Relaxed structures: Pnma GeSe(100) on P-3m1 Ag2BaS2(0001)

2 cells of GeSe(100) on 2 of Ag2BaS2(0001), with [001] along [11-20]; the film is strained by −0.4% and −4.8% in the plane and +1.3% along its normal. The learned potential PET-MAD placed the film on the substrate, for up to three pairs of terminations. DFT then relaxed up to 6 Å on each side of the interface, with the rest of the substrate held and the rest of the film rigid, and the same atoms of each slab alone.

The strained slab of Pnma GeSe(100) alone (20 Ge and 20 Se atoms), relaxed in r2SCAN+rVV10:
40
Lattice="4.3526 0 0 0 7.5389 0 0 0 38.4" pbc="T T F"
Ge 3.186 3.122 6.761
Ge 3.187 6.889 6.759
Se 0.555 1.236 6.923
Se 0.557 5.005 6.923
Se 2.736 3.12 9.245
Se 2.736 6.889 9.244
Ge 1.012 1.237 9.425
Ge 1.012 5.006 9.425
Ge 0.055 3.019 12.299
Ge 0.055 6.789 12.299
Se 2.708 1.127 12.546
Se 2.708 4.896 12.546
Se 0.531 3.018 14.824
Se 0.531 6.788 14.824
Ge 2.228 1.139 15.073
Ge 2.228 4.908 15.073
Ge 3.175 2.998 17.822
Ge 3.175 6.767 17.822
Se 0.519 1.12 18.07
Se 0.519 4.89 18.07
Se 2.7 3.007 20.347
Se 2.7 6.776 20.347
Ge 1.002 1.115 20.594
Ge 1.002 4.884 20.594
Ge 0.055 3.019 23.344
Ge 0.055 6.789 23.344
Se 2.708 1.127 23.591
Se 2.708 4.896 23.591
Se 0.531 3.018 25.869
Se 0.531 6.788 25.869
Ge 2.228 1.139 26.119
Ge 2.228 4.908 26.119
Ge 3.211 3.002 29.018
Ge 3.211 6.771 29.018
Se 0.577 1.116 29.188
Se 0.577 4.886 29.188
Se 2.744 3.001 31.517
Se 2.744 6.771 31.517
Ge 1.022 1.116 31.684
Ge 1.022 4.885 31.684
